Relaxed structures from a DFT study of the reaction PH2* → PH* + H* (decomposition of an adsorbed fragment; the group's H moves to a surface Si atom that is two bonds from its site, and its P atom bonds to a surface Si atom that is two bonds from its site) at the two atoms of one dimer (Ge-PH2 and Ge-H) on otherwise clean Si(001)-2×1

They can include metastable forms and reference structures, such as a clean host or a free molecule. Learned potentials proposed many of the starting structures, and made any amorphous part.

A slab (Ge2H35PSi110), relaxed in r2SCAN+rVV10 with the first 64 atoms held:
148
Lattice="15.3748 0 0 0 15.3748 0 0 0 25" pbc="T T F"
H 1.922 0.789 6
H 5.766 0.789 6
H 9.609 0.789 6
H 13.453 0.789 6
H 1.922 3.055 6
H 5.766 3.055 6
H 9.609 3.055 6
H 13.453 3.055 6
H 1.922 4.633 6
H 5.766 4.633 6
H 9.609 4.633 6
H 13.453 4.633 6
H 1.922 6.899 6
H 5.766 6.899 6
H 9.609 6.899 6
H 13.453 6.899 6
H 1.922 8.476 6
H 5.766 8.476 6
H 9.609 8.476 6
H 13.453 8.476 6
H 1.922 10.742 6
H 5.766 10.742 6
H 9.609 10.742 6
H 13.453 10.742 6
H 1.922 12.32 6
H 5.766 12.32 6
H 9.609 12.32 6
H 13.453 12.32 6
H 1.922 14.586 6
H 5.766 14.586 6
H 9.609 14.586 6
H 13.453 14.586 6
Si 1.922 1.922 6.968
Si 5.766 1.922 6.968
Si 9.609 1.922 6.968
Si 13.453 1.922 6.968
Si 1.922 5.766 6.968
Si 5.766 5.766 6.968
Si 9.609 5.766 6.968
Si 13.453 5.766 6.968
Si 1.922 9.609 6.968
Si 5.766 9.609 6.968
Si 9.609 9.609 6.968
Si 13.453 9.609 6.968
Si 1.922 13.453 6.968
Si 5.766 13.453 6.968
Si 9.609 13.453 6.968
Si 13.453 13.453 6.968
Si 0 1.922 8.327
Si 3.844 1.922 8.327
Si 7.687 1.922 8.327
Si 11.531 1.922 8.327
Si 0 5.766 8.327
Si 3.844 5.766 8.327
Si 7.687 5.766 8.327
Si 11.531 5.766 8.327
Si 0 9.609 8.327
Si 3.844 9.609 8.327
Si 7.687 9.609 8.327
Si 11.531 9.609 8.327
Si 0 13.453 8.327
Si 3.844 13.453 8.327
Si 7.687 13.453 8.327
Si 11.531 13.453 8.327
Si 3.861 0 9.688
Si 7.622 0 9.682
Si 11.544 0 9.686
Si 15.311 0 9.68
Si 3.904 3.841 9.679
Si 7.673 3.842 9.687
Si 11.588 3.844 9.686
Si 15.357 3.843 9.684
Si 3.861 7.687 9.686
Si 7.632 7.687 9.681
Si 11.557 7.687 9.68
Si 15.311 7.687 9.683
Si 3.904 11.534 9.678
Si 7.673 11.533 9.687
Si 11.588 11.531 9.686
Si 15.356 11.532 9.684
Si 1.889 0 10.94
Si 9.574 0 10.942
Si 1.952 3.843 10.939
Si 1.891 7.687 10.941
Si 9.591 7.687 10.933
Si 1.952 11.532 10.939
Si 9.635 3.848 10.957
Si 9.635 11.527 10.957
Si 5.738 0 11.147
Si 13.425 0 11.139
Si 5.79 3.832 11.133
Si 13.481 3.844 11.139
Si 5.744 7.687 11.136
Si 13.428 7.687 11.146
Si 5.789 11.543 11.133
Si 13.48 11.53 11.14
Si 1.922 1.922 12.267
Si 9.61 1.918 12.277
Si 1.923 5.764 12.267
Si 9.646 5.777 12.265
Si 1.921 9.611 12.267
Si 9.642 9.597 12.266
Si 1.922 13.452 12.267
Si 9.609 13.457 12.277
Si 13.456 1.921 12.545
Si 5.753 5.755 12.531
Si 5.75 9.62 12.53
Si 13.456 13.453 12.545
Si 5.769 1.92 12.56
Si 13.449 5.759 12.551
Si 13.447 9.614 12.552
Si 5.768 13.455 12.559
Si 7.795 5.78 13.748
Si 7.789 9.596 13.748
Si 0.106 1.815 13.802
Si 7.797 1.796 13.823
Si 3.735 2.028 13.806
Si 11.434 2.017 13.804
Si 3.737 5.653 13.803
Si 11.419 5.682 13.796
Si 0.104 5.869 13.798
Si 0.103 9.504 13.799
Si 3.735 9.723 13.803
Si 11.416 9.688 13.797
Si 3.735 13.348 13.806
Si 11.433 13.358 13.805
Si 0.105 13.558 13.802
Si 7.795 13.581 13.821
Si 2.842 0.001 14.537
Si 10.548 0.001 14.548
Si 0.99 3.843 14.538
Si 8.729 3.798 14.539
Si 2.857 7.688 14.531
Si 0.99 11.529 14.538
Si 8.725 11.578 14.532
Ge 10.927 7.684 15.018
Ge 8.435 7.687 15.061
Si 10.943 3.846 15.236
Si 10.937 11.527 15.232
Si 0.619 -0.001 15.262
Si 8.324 0 15.29
Si 3.215 3.842 15.266
Si 0.634 7.686 15.25
Si 3.215 11.533 15.267
H 11.428 7.686 16.469
H 6.205 7.859 16.761
P 7.516 7.52 17.2
H 7.823 8.864 17.548

A slab (Ge2H35PSi110), relaxed in r2SCAN+rVV10 with the first 64 atoms held:
148
Lattice="15.3748 0 0 0 15.3748 0 0 0 25" pbc="T T F"
H 1.922 0.789 6
H 5.766 0.789 6
H 9.609 0.789 6
H 13.453 0.789 6
H 1.922 3.055 6
H 5.766 3.055 6
H 9.609 3.055 6
H 13.453 3.055 6
H 1.922 4.633 6
H 5.766 4.633 6
H 9.609 4.633 6
H 13.453 4.633 6
H 1.922 6.899 6
H 5.766 6.899 6
H 9.609 6.899 6
H 13.453 6.899 6
H 1.922 8.476 6
H 5.766 8.476 6
H 9.609 8.476 6
H 13.453 8.476 6
H 1.922 10.742 6
H 5.766 10.742 6
H 9.609 10.742 6
H 13.453 10.742 6
H 1.922 12.32 6
H 5.766 12.32 6
H 9.609 12.32 6
H 13.453 12.32 6
H 1.922 14.586 6
H 5.766 14.586 6
H 9.609 14.586 6
H 13.453 14.586 6
Si 1.922 1.922 6.968
Si 5.766 1.922 6.968
Si 9.609 1.922 6.968
Si 13.453 1.922 6.968
Si 1.922 5.766 6.968
Si 5.766 5.766 6.968
Si 9.609 5.766 6.968
Si 13.453 5.766 6.968
Si 1.922 9.609 6.968
Si 5.766 9.609 6.968
Si 9.609 9.609 6.968
Si 13.453 9.609 6.968
Si 1.922 13.453 6.968
Si 5.766 13.453 6.968
Si 9.609 13.453 6.968
Si 13.453 13.453 6.968
Si 0 1.922 8.327
Si 3.844 1.922 8.327
Si 7.687 1.922 8.327
Si 11.531 1.922 8.327
Si 0 5.766 8.327
Si 3.844 5.766 8.327
Si 7.687 5.766 8.327
Si 11.531 5.766 8.327
Si 0 9.609 8.327
Si 3.844 9.609 8.327
Si 7.687 9.609 8.327
Si 11.531 9.609 8.327
Si 0 13.453 8.327
Si 3.844 13.453 8.327
Si 7.687 13.453 8.327
Si 11.531 13.453 8.327
Si 3.908 0 9.681
Si 7.674 0 9.686
Si 11.596 0 9.682
Si 15.357 0 9.688
Si 3.862 3.843 9.684
Si 7.632 3.844 9.688
Si 11.546 3.842 9.686
Si 15.314 3.841 9.679
Si 3.907 7.687 9.682
Si 7.662 7.687 9.68
Si 11.587 7.687 9.681
Si 15.357 7.687 9.686
Si 3.861 11.532 9.683
Si 7.631 11.531 9.687
Si 11.546 11.533 9.686
Si 15.314 11.533 9.679
Si 1.954 0.001 10.94
Si 9.644 -0.001 10.942
Si 1.892 3.843 10.939
Si 1.952 7.687 10.941
Si 9.628 7.688 10.933
Si 1.892 11.532 10.939
Si 9.586 3.847 10.958
Si 9.586 11.526 10.956
Si 5.794 0 11.139
Si 13.48 0 11.146
Si 5.738 3.844 11.139
Si 13.428 3.833 11.134
Si 5.789 7.688 11.145
Si 13.474 7.687 11.138
Si 5.737 11.532 11.138
Si 13.428 11.541 11.134
Si 1.921 1.923 12.267
Si 9.609 1.917 12.278
Si 1.922 5.764 12.267
Si 9.58 5.778 12.266
Si 1.922 9.61 12.267
Si 9.578 9.597 12.265
Si 1.921 13.453 12.266
Si 9.608 13.455 12.276
Si 5.762 1.92 12.546
Si 5.769 5.76 12.55
Si 13.465 5.755 12.534
Si 5.768 9.617 12.547
Si 13.464 9.619 12.533
Si 5.762 13.455 12.546
Si 13.449 1.92 12.559
Si 13.449 13.454 12.559
Si 3.737 1.817 13.802
Si 11.422 1.795 13.822
Si 0.107 2.028 13.805
Si 7.785 2.016 13.806
Si 0.108 5.651 13.803
Si 7.802 5.684 13.788
Si 11.426 5.781 13.758
Si 3.74 5.872 13.799
Si 3.74 9.505 13.798
Si 11.425 9.591 13.757
Si 0.107 9.72 13.802
Si 7.798 9.693 13.786
Si 0.107 13.347 13.804
Si 7.785 13.358 13.806
Si 3.736 13.561 13.801
Si 11.421 13.578 13.82
Si 0.999 0 14.536
Si 2.852 3.846 14.537
Si 10.488 3.796 14.537
Si 0.985 7.686 14.532
Si 2.854 11.532 14.536
Si 10.487 11.576 14.534
Si 8.671 -0.001 14.552
Ge 8.27 7.688 15.023
Ge 10.762 7.686 15.057
Si 8.276 3.849 15.231
Si 8.275 11.524 15.232
Si 3.222 0.001 15.262
Si 10.897 -0.001 15.289
Si 0.628 3.841 15.268
Si 3.21 7.689 15.252
Si 0.629 11.533 15.263
H 11.373 7.689 16.465
H 6.132 7.595 16.815
P 7.497 7.564 17.222
H 7.548 8.975 17.405

A slab (Ge2H35PSi110), relaxed in r2SCAN+rVV10 with the first 64 atoms held:
148
Lattice="15.3748 0 0 0 15.3748 0 0 0 25" pbc="T T F"
H 1.922 0.789 6
H 5.766 0.789 6
H 9.609 0.789 6
H 13.453 0.789 6
H 1.922 3.055 6
H 5.766 3.055 6
H 9.609 3.055 6
H 13.453 3.055 6
H 1.922 4.633 6
H 5.766 4.633 6
H 9.609 4.633 6
H 13.453 4.633 6
H 1.922 6.899 6
H 5.766 6.899 6
H 9.609 6.899 6
H 13.453 6.899 6
H 1.922 8.476 6
H 5.766 8.476 6
H 9.609 8.476 6
H 13.453 8.476 6
H 1.922 10.742 6
H 5.766 10.742 6
H 9.609 10.742 6
H 13.453 10.742 6
H 1.922 12.32 6
H 5.766 12.32 6
H 9.609 12.32 6
H 13.453 12.32 6
H 1.922 14.586 6
H 5.766 14.586 6
H 9.609 14.586 6
H 13.453 14.586 6
Si 1.922 1.922 6.968
Si 5.766 1.922 6.968
Si 9.609 1.922 6.968
Si 13.453 1.922 6.968
Si 1.922 5.766 6.968
Si 5.766 5.766 6.968
Si 9.609 5.766 6.968
Si 13.453 5.766 6.968
Si 1.922 9.609 6.968
Si 5.766 9.609 6.968
Si 9.609 9.609 6.968
Si 13.453 9.609 6.968
Si 1.922 13.453 6.968
Si 5.766 13.453 6.968
Si 9.609 13.453 6.968
Si 13.453 13.453 6.968
Si 0 1.922 8.327
Si 3.844 1.922 8.327
Si 7.687 1.922 8.327
Si 11.531 1.922 8.327
Si 0 5.766 8.327
Si 3.844 5.766 8.327
Si 7.687 5.766 8.327
Si 11.531 5.766 8.327
Si 0 9.609 8.327
Si 3.844 9.609 8.327
Si 7.687 9.609 8.327
Si 11.531 9.609 8.327
Si 0 13.453 8.327
Si 3.844 13.453 8.327
Si 7.687 13.453 8.327
Si 11.531 13.453 8.327
Si 3.908 0 9.681
Si 7.674 0 9.686
Si 11.597 0 9.682
Si 15.358 0 9.687
Si 3.863 3.843 9.684
Si 7.632 3.844 9.688
Si 11.546 3.842 9.686
Si 15.315 3.842 9.679
Si 3.908 7.687 9.682
Si 7.662 7.687 9.68
Si 11.587 7.687 9.681
Si 15.357 7.687 9.686
Si 3.862 11.532 9.683
Si 7.631 11.531 9.687
Si 11.546 11.533 9.685
Si 15.314 11.533 9.679
Si 1.954 0 10.94
Si 9.644 -0.001 10.942
Si 1.893 3.843 10.939
Si 1.953 7.687 10.941
Si 9.629 7.687 10.933
Si 1.892 11.532 10.939
Si 9.586 3.847 10.958
Si 9.586 11.526 10.957
Si 5.793 0 11.139
Si 13.48 0 11.145
Si 5.738 3.843 11.14
Si 13.428 3.834 11.133
Si 5.79 7.688 11.145
Si 13.474 7.687 11.137
Si 5.737 11.533 11.139
Si 13.428 11.54 11.132
Si 1.922 1.922 12.267
Si 9.61 1.916 12.279
Si 1.924 5.764 12.267
Si 9.581 5.778 12.265
Si 1.923 9.61 12.267
Si 9.579 9.597 12.266
Si 1.921 13.453 12.267
Si 9.61 13.455 12.276
Si 5.762 1.92 12.548
Si 13.465 5.756 12.533
Si 5.769 9.617 12.548
Si 13.464 9.619 12.533
Si 5.762 13.455 12.548
Si 13.45 1.921 12.556
Si 5.77 5.76 12.55
Si 13.45 13.454 12.556
Si 3.736 1.816 13.803
Si 11.425 1.795 13.821
Si 0.106 2.028 13.803
Si 7.786 2.015 13.807
Si 0.108 5.652 13.801
Si 7.803 5.684 13.787
Si 11.427 5.782 13.758
Si 3.741 5.872 13.8
Si 3.741 9.506 13.799
Si 11.426 9.591 13.758
Si 0.107 9.72 13.801
Si 7.798 9.694 13.786
Si 0.106 13.345 13.803
Si 7.787 13.36 13.805
Si 3.736 13.562 13.803
Si 11.424 13.578 13.819
Si 0.992 -0.001 14.537
Si 8.679 0.001 14.549
Si 2.853 3.846 14.538
Si 10.492 3.796 14.538
Si 0.984 7.687 14.53
Si 2.853 11.532 14.537
Si 10.491 11.577 14.536
Ge 8.27 7.689 15.023
Ge 10.763 7.687 15.057
Si 8.279 3.849 15.23
Si 8.278 11.526 15.23
Si 3.215 0.001 15.263
Si 10.905 -0.001 15.29
Si 0.627 3.841 15.266
Si 3.209 7.689 15.252
Si 0.629 11.532 15.264
H 11.373 7.688 16.465
H 6.126 7.548 16.801
P 7.489 7.561 17.219
H 7.497 8.974 17.391

A slab (Ge2H35PSi110), relaxed in r2SCAN+rVV10 with the first 64 atoms held:
148
Lattice="15.3748 0 0 0 15.3748 0 0 0 25" pbc="T T F"
H 1.922 0.789 6
H 5.766 0.789 6
H 9.609 0.789 6
H 13.453 0.789 6
H 1.922 3.055 6
H 5.766 3.055 6
H 9.609 3.055 6
H 13.453 3.055 6
H 1.922 4.633 6
H 5.766 4.633 6
H 9.609 4.633 6
H 13.453 4.633 6
H 1.922 6.899 6
H 5.766 6.899 6
H 9.609 6.899 6
H 13.453 6.899 6
H 1.922 8.476 6
H 5.766 8.476 6
H 9.609 8.476 6
H 13.453 8.476 6
H 1.922 10.742 6
H 5.766 10.742 6
H 9.609 10.742 6
H 13.453 10.742 6
H 1.922 12.32 6
H 5.766 12.32 6
H 9.609 12.32 6
H 13.453 12.32 6
H 1.922 14.586 6
H 5.766 14.586 6
H 9.609 14.586 6
H 13.453 14.586 6
Si 1.922 1.922 6.968
Si 5.766 1.922 6.968
Si 9.609 1.922 6.968
Si 13.453 1.922 6.968
Si 1.922 5.766 6.968
Si 5.766 5.766 6.968
Si 9.609 5.766 6.968
Si 13.453 5.766 6.968
Si 1.922 9.609 6.968
Si 5.766 9.609 6.968
Si 9.609 9.609 6.968
Si 13.453 9.609 6.968
Si 1.922 13.453 6.968
Si 5.766 13.453 6.968
Si 9.609 13.453 6.968
Si 13.453 13.453 6.968
Si 0 1.922 8.327
Si 3.844 1.922 8.327
Si 7.687 1.922 8.327
Si 11.531 1.922 8.327
Si 0 5.766 8.327
Si 3.844 5.766 8.327
Si 7.687 5.766 8.327
Si 11.531 5.766 8.327
Si 0 9.609 8.327
Si 3.844 9.609 8.327
Si 7.687 9.609 8.327
Si 11.531 9.609 8.327
Si 0 13.453 8.327
Si 3.844 13.453 8.327
Si 7.687 13.453 8.327
Si 11.531 13.453 8.327
Si 3.896 0.004 9.685
Si 7.649 0.005 9.689
Si 11.543 0.009 9.713
Si 15.335 0 9.694
Si 3.87 3.834 9.677
Si 7.648 3.838 9.681
Si 11.592 3.829 9.653
Si 15.339 3.84 9.669
Si 3.887 7.695 9.664
Si 7.658 7.69 9.669
Si 11.597 7.705 9.672
Si 15.35 7.692 9.689
Si 3.874 11.529 9.7
Si 7.648 11.528 9.705
Si 11.539 11.521 9.702
Si 15.314 11.531 9.68
Si 1.937 -0.001 10.941
Si 1.908 3.843 10.94
Si 9.641 3.803 10.892
Si 1.947 7.69 10.939
Si 9.631 7.732 10.9
Si 1.892 11.532 10.942
Si 9.574 0.032 11.004
Si 9.589 11.502 11.011
Si 5.746 3.813 11.125
Si 13.462 3.837 11.11
Si 5.766 7.705 11.1
Si 13.471 7.702 11.148
Si 13.431 11.528 11.141
Si 5.777 0.012 11.153
Si 5.763 11.53 11.171
Si 13.445 15.373 11.157
Si 9.743 5.765 12.082
Si 1.916 1.922 12.267
Si 9.542 1.974 12.344
Si 1.949 5.766 12.264
Si 1.909 9.609 12.269
Si 1.911 13.454 12.271
Si 9.582 13.457 12.301
Si 5.739 5.767 12.448
Si 9.579 9.562 12.359
Si 13.454 1.937 12.544
Si 13.503 5.752 12.508
Si 5.779 1.925 12.593
Si 5.756 9.586 12.568
Si 13.428 9.621 12.574
Si 13.436 13.443 12.562
Si 5.759 13.468 12.566
Si 7.877 5.729 13.396
Si 11.462 5.741 13.686
Si 3.73 1.808 13.801
Si 0.104 2.039 13.804
Si 11.422 1.99 13.797
Si 0.132 5.657 13.788
Si 3.768 5.873 13.8
Si 3.723 9.496 13.801
Si 0.094 9.719 13.809
Si 11.392 9.667 13.843
Si 0.094 13.342 13.807
Si 11.406 13.357 13.824
Si 3.725 13.567 13.807
Si 7.775 13.57 13.838
Si 7.773 1.96 13.942
Si 7.734 9.485 13.919
Si 0.972 0.001 14.537
Si 2.866 3.845 14.529
Si 0.993 7.691 14.534
Si 2.853 11.531 14.539
Si 10.498 -0.001 14.564
Si 8.657 11.535 14.592
Si 10.764 3.915 14.98
Si 8.367 4.087 14.96
Ge 8.412 7.369 15.014
Ge 10.89 7.635 15.014
Si 10.876 11.524 15.229
Si 3.194 0.003 15.266
Si 8.294 0.035 15.26
Si 0.643 3.853 15.26
Si 3.22 7.683 15.262
Si 0.63 11.531 15.264
H 6.409 5.666 16.246
H 11.318 3.959 16.365
H 11.429 7.535 16.448
P 7.773 5.639 16.671

A slab (Ge2H35PSi110), relaxed in r2SCAN+rVV10 with the first 64 atoms held:
148
Lattice="15.3748 0 0 0 15.3748 0 0 0 25" pbc="T T F"
H 1.922 0.789 6
H 5.766 0.789 6
H 9.609 0.789 6
H 13.453 0.789 6
H 1.922 3.055 6
H 5.766 3.055 6
H 9.609 3.055 6
H 13.453 3.055 6
H 1.922 4.633 6
H 5.766 4.633 6
H 9.609 4.633 6
H 13.453 4.633 6
H 1.922 6.899 6
H 5.766 6.899 6
H 9.609 6.899 6
H 13.453 6.899 6
H 1.922 8.476 6
H 5.766 8.476 6
H 9.609 8.476 6
H 13.453 8.476 6
H 1.922 10.742 6
H 5.766 10.742 6
H 9.609 10.742 6
H 13.453 10.742 6
H 1.922 12.32 6
H 5.766 12.32 6
H 9.609 12.32 6
H 13.453 12.32 6
H 1.922 14.586 6
H 5.766 14.586 6
H 9.609 14.586 6
H 13.453 14.586 6
Si 1.922 1.922 6.968
Si 5.766 1.922 6.968
Si 9.609 1.922 6.968
Si 13.453 1.922 6.968
Si 1.922 5.766 6.968
Si 5.766 5.766 6.968
Si 9.609 5.766 6.968
Si 13.453 5.766 6.968
Si 1.922 9.609 6.968
Si 5.766 9.609 6.968
Si 9.609 9.609 6.968
Si 13.453 9.609 6.968
Si 1.922 13.453 6.968
Si 5.766 13.453 6.968
Si 9.609 13.453 6.968
Si 13.453 13.453 6.968
Si 0 1.922 8.327
Si 3.844 1.922 8.327
Si 7.687 1.922 8.327
Si 11.531 1.922 8.327
Si 0 5.766 8.327
Si 3.844 5.766 8.327
Si 7.687 5.766 8.327
Si 11.531 5.766 8.327
Si 0 9.609 8.327
Si 3.844 9.609 8.327
Si 7.687 9.609 8.327
Si 11.531 9.609 8.327
Si 0 13.453 8.327
Si 3.844 13.453 8.327
Si 7.687 13.453 8.327
Si 11.531 13.453 8.327
Si 3.904 0.001 9.684
Si 7.666 0.01 9.702
Si 11.545 0.011 9.722
Si 3.868 3.833 9.671
Si 7.641 3.837 9.677
Si 11.588 3.828 9.652
Si 15.342 3.838 9.665
Si 3.886 7.696 9.661
Si 7.657 7.69 9.669
Si 11.596 7.704 9.672
Si 15.355 7.692 9.683
Si 3.875 11.529 9.701
Si 7.648 11.531 9.709
Si 11.534 11.522 9.705
Si 15.313 11.53 9.681
Si 15.345 15.372 9.691
Si 1.91 3.841 10.937
Si 9.633 3.808 10.888
Si 1.948 7.692 10.939
Si 9.632 7.765 10.905
Si 1.892 11.531 10.941
Si 1.945 15.368 10.939
Si 9.593 0.029 11.044
Si 9.587 11.52 11.021
Si 5.739 3.811 11.118
Si 13.462 3.829 11.099
Si 5.762 7.717 11.096
Si 13.478 7.708 11.135
Si 13.43 11.523 11.139
Si 5.759 11.528 11.173
Si 5.783 15.371 11.153
Si 13.457 15.352 11.151
Si 9.703 5.778 12.061
Si 1.922 1.919 12.259
Si 1.944 5.765 12.258
Si 1.909 9.61 12.271
Si 1.915 13.45 12.275
Si 9.577 13.455 12.349
Si 9.537 2.015 12.388
Si 5.711 5.772 12.428
Si 9.565 9.582 12.368
Si 13.496 1.921 12.521
Si 13.526 5.749 12.479
Si 5.762 1.916 12.577
Si 5.768 9.588 12.576
Si 13.423 9.615 12.568
Si 13.435 13.432 12.568
Si 5.775 13.459 12.579
Si 7.838 5.751 13.386
Si 11.482 5.775 13.637
Si 3.725 1.803 13.801
Si 11.506 1.866 13.831
Si 0.124 2.029 13.803
Si 0.134 5.654 13.788
Si 3.757 5.875 13.797
Si 3.727 9.499 13.798
Si 0.089 9.719 13.805
Si 11.392 9.669 13.827
Si 0.095 13.331 13.809
Si 3.732 13.558 13.807
Si 7.729 1.928 13.945
Si 7.751 9.56 13.917
Si 11.421 13.29 13.851
Si 7.787 13.472 13.855
Si 2.863 3.844 14.524
Si 10.59 3.844 14.525
Si 0.99 7.693 14.53
Si 2.852 11.528 14.543
Si 0.98 15.36 14.539
Si 10.487 15.293 14.581
Si 8.262 4.074 14.939
Ge 8.368 7.405 14.988
Ge 10.848 7.633 14.999
Si 8.419 11.523 15.066
Si 10.841 11.481 15.243
Si 8.27 15.372 15.21
Si 0.64 3.848 15.261
Si 3.216 7.685 15.259
Si 0.627 11.523 15.268
Si 3.2 15.37 15.265
H 6.453 5.651 16.346
H 11.407 7.494 16.423
H 7.805 11.551 16.427
P 7.845 5.653 16.668

A slab (Ge2H35PSi110), relaxed in r2SCAN+rVV10 with the first 64 atoms held:
148
Lattice="15.3748 0 0 0 15.3748 0 0 0 25" pbc="T T F"
H 1.922 0.789 6
H 5.766 0.789 6
H 9.609 0.789 6
H 13.453 0.789 6
H 1.922 3.055 6
H 5.766 3.055 6
H 9.609 3.055 6
H 13.453 3.055 6
H 1.922 4.633 6
H 5.766 4.633 6
H 9.609 4.633 6
H 13.453 4.633 6
H 1.922 6.899 6
H 5.766 6.899 6
H 9.609 6.899 6
H 13.453 6.899 6
H 1.922 8.476 6
H 5.766 8.476 6
H 9.609 8.476 6
H 13.453 8.476 6
H 1.922 10.742 6
H 5.766 10.742 6
H 9.609 10.742 6
H 13.453 10.742 6
H 1.922 12.32 6
H 5.766 12.32 6
H 9.609 12.32 6
H 13.453 12.32 6
H 1.922 14.586 6
H 5.766 14.586 6
H 9.609 14.586 6
H 13.453 14.586 6
Si 1.922 1.922 6.968
Si 5.766 1.922 6.968
Si 9.609 1.922 6.968
Si 13.453 1.922 6.968
Si 1.922 5.766 6.968
Si 5.766 5.766 6.968
Si 9.609 5.766 6.968
Si 13.453 5.766 6.968
Si 1.922 9.609 6.968
Si 5.766 9.609 6.968
Si 9.609 9.609 6.968
Si 13.453 9.609 6.968
Si 1.922 13.453 6.968
Si 5.766 13.453 6.968
Si 9.609 13.453 6.968
Si 13.453 13.453 6.968
Si 0 1.922 8.327
Si 3.844 1.922 8.327
Si 7.687 1.922 8.327
Si 11.531 1.922 8.327
Si 0 5.766 8.327
Si 3.844 5.766 8.327
Si 7.687 5.766 8.327
Si 11.531 5.766 8.327
Si 0 9.609 8.327
Si 3.844 9.609 8.327
Si 7.687 9.609 8.327
Si 11.531 9.609 8.327
Si 0 13.453 8.327
Si 3.844 13.453 8.327
Si 7.687 13.453 8.327
Si 11.531 13.453 8.327
Si 3.899 0.004 9.685
Si 7.655 0.003 9.694
Si 11.538 0.009 9.718
Si 15.34 0.001 9.691
Si 3.871 3.834 9.676
Si 7.652 3.838 9.685
Si 11.59 3.829 9.655
Si 15.338 3.84 9.67
Si 3.889 7.696 9.662
Si 7.663 7.693 9.673
Si 11.596 7.705 9.673
Si 15.355 7.69 9.685
Si 3.874 11.529 9.698
Si 7.64 11.528 9.701
Si 11.533 11.521 9.7
Si 15.315 11.53 9.677
Si 1.94 0 10.94
Si 1.909 3.843 10.938
Si 9.644 3.8 10.903
Si 1.95 7.69 10.939
Si 9.637 7.737 10.916
Si 1.892 11.533 10.939
Si 9.577 0.026 11.026
Si 9.58 11.499 11.002
Si 13.449 0.005 11.149
Si 5.747 3.813 11.123
Si 13.46 3.837 11.112
Si 5.766 7.709 11.097
Si 13.476 7.695 11.138
Si 13.429 11.527 11.131
Si 5.78 0.01 11.153
Si 5.757 11.531 11.169
Si 9.74 5.764 12.089
Si 1.918 1.923 12.266
Si 1.949 5.766 12.264
Si 1.91 9.611 12.266
Si 9.554 13.438 12.302
Si 1.913 13.453 12.268
Si 9.543 1.978 12.369
Si 5.734 5.77 12.44
Si 9.553 9.574 12.362
Si 13.461 1.937 12.547
Si 13.505 5.752 12.509
Si 13.453 13.447 12.541
Si 5.779 1.925 12.591
Si 5.758 9.588 12.568
Si 13.445 9.616 12.553
Si 5.763 13.467 12.566
Si 7.867 5.74 13.393
Si 11.465 5.742 13.689
Si 3.731 1.81 13.799
Si 0.109 2.041 13.804
Si 11.439 1.988 13.818
Si 0.133 5.655 13.789
Si 3.769 5.873 13.797
Si 3.723 9.5 13.798
Si 11.411 9.61 13.806
Si 0.098 9.719 13.806
Si 0.099 13.343 13.804
Si 11.42 13.413 13.783
Si 7.779 13.506 13.836
Si 3.727 13.565 13.803
Si 7.736 9.537 13.914
Si 7.762 1.967 13.953
Si 0.977 0.002 14.535
Si 2.868 3.847 14.529
Si 0.995 7.689 14.531
Si 2.85 11.532 14.538
Si 10.474 0.017 14.571
Si 10.732 3.914 14.929
Si 8.344 4.098 14.96
Ge 8.364 7.4 15.001
Ge 10.848 7.621 15.016
Si 8.329 11.536 15.038
Si 10.729 11.522 14.969
Si 8.27 0.013 15.218
Si 3.198 0.001 15.262
Si 0.645 3.853 15.263
Si 3.221 7.685 15.257
Si 0.625 11.531 15.263
H 6.393 5.675 16.252
H 11.41 7.559 16.443
H 7.851 11.566 16.45
P 7.762 5.661 16.662
